Relaxed structures from a DFT study of the etch step (*O)GeF3 + HCl(g) → *OH + GeClF3(g) (HCl breaking the last Ge-O back bond; once the site has reacted with 2 HF; Ge in place of the reacting Si atom; the site also has a dative bond to *OH) on α-cristobalite SiO2(101) with 4.9 single silanols per nm²

They can include metastable forms, forms that only their symmetry keeps from distorting, and reference structures, such as a clean host or a free molecule. Many lattices were held, and may come from another functional. Learned potentials proposed many of the starting structures, and made any amorphous part.

A slab (18 H, 63 O and 31 Si atoms), relaxed in r2SCAN+rVV10 with the first 40 atoms held:
112
Lattice="12.8567 0 0 -2.0524 12.6918 0 0 0 25" pbc="T T F"
H 7.08 2.814 6
H 3.353 5.987 6
H -0.375 9.16 6
H 8.755 12.333 6
H 1.73 0.184 6.474
H 10.859 3.357 6.474
H 7.132 6.53 6.474
H 3.405 9.703 6.474
O 5.86 1.102 7.332
O 2.133 4.275 7.332
O 11.262 7.448 7.332
O 7.535 10.621 7.332
Si 6.589 2.542 7.355
Si 2.862 5.715 7.355
Si -0.866 8.888 7.355
Si 8.264 12.061 7.355
Si 2.254 0.295 7.843
O 9.267 0.518 7.774
Si 11.383 3.467 7.843
O 5.539 3.691 7.774
Si 7.656 6.64 7.843
O 1.812 6.864 7.774
Si 3.929 9.813 7.843
O 10.941 10.037 7.774
O 0 2.816 7.898
O 9.129 5.989 7.898
O 5.402 9.162 7.898
O 1.675 12.335 7.898
Si 5.232 0.017 8.345
O 2.383 1.84 8.29
Si 1.505 3.19 8.345
O 11.512 5.013 8.29
Si 10.634 6.363 8.345
O 7.785 8.186 8.29
Si 6.907 9.536 8.345
O 4.058 11.358 8.29
O 7.806 2.577 8.414
O 4.078 5.75 8.414
O 0.351 8.923 8.414
O 9.481 12.096 8.414
Si 9.108 1.722 8.84
Si 1.649 8.067 8.849
O 10.408 2.677 8.866
Si 5.377 4.892 8.852
O 6.681 5.844 8.867
O 2.956 9.015 8.867
Si 10.782 11.238 8.851
O -0.773 12.195 8.864
O 5.291 0.645 9.84
O 1.527 3.852 9.812
O 10.642 7.001 9.827
O 6.915 10.14 9.842
O 8.935 1.131 10.339
O 5.168 4.299 10.341
O 1.413 7.5 10.341
O 10.599 10.667 10.349
Si 4.527 0.404 11.239
O 0.05 2.198 11.214
Si 0.842 3.613 11.246
O 1.749 11.648 11.185
O 9.113 5.436 11.279
Si 9.969 6.813 11.281
O 5.557 8.367 11.255
Si 6.251 9.836 11.288
O 3.419 1.576 11.456
O -0.175 4.816 11.574
O 9.006 8.06 11.612
O 5.084 10.891 11.669
Si 9.454 1.435 11.833
Si 5.64 4.425 11.885
Si 1.919 7.679 11.868
Si 11.084 10.902 11.877
O 3.387 7.032 12.025
H 5.397 11.759 11.962
O 9.582 3.007 12.14
O 7.129 3.823 12.078
O -0.317 10.253 12.13
O 10.881 0.777 12.183
O -1.627 12.477 12.212
O 2.055 9.238 12.282
Si 1.233 10.629 12.341
Si 12.446 1.153 12.369
O 2.007 3.62 12.371
Si 8.646 4.316 12.354
O 5.722 5.963 12.357
O 11.137 6.782 12.398
Si 4.929 7.364 12.367
O 7.412 9.949 12.411
O 5.5 0.47 12.544
H 6.408 0.81 12.516
Si 3.274 2.655 12.665
Si -0.402 5.916 12.746
O 8.297 0.695 12.751
O 4.608 3.564 12.789
O 0.878 6.903 12.834
Si 8.775 9.158 12.789
O 10.014 10.194 12.85
H 8.539 0.508 13.664
O -0.16 1.828 13.829
O 1.452 11.373 13.784
O 8.768 4.869 13.869
O 5.15 7.977 13.859
H 2.36 11.681 13.902
H 4.766 8.839 14.041
H 0.764 1.81 14.131
O 2.873 1.892 14.052
H 3.175 0.981 14.16
H 9.645 5.121 14.186
O -0.731 5.18 14.157
H -0.395 4.285 14.286
O 8.661 8.488 14.255
H 7.87 7.973 14.442
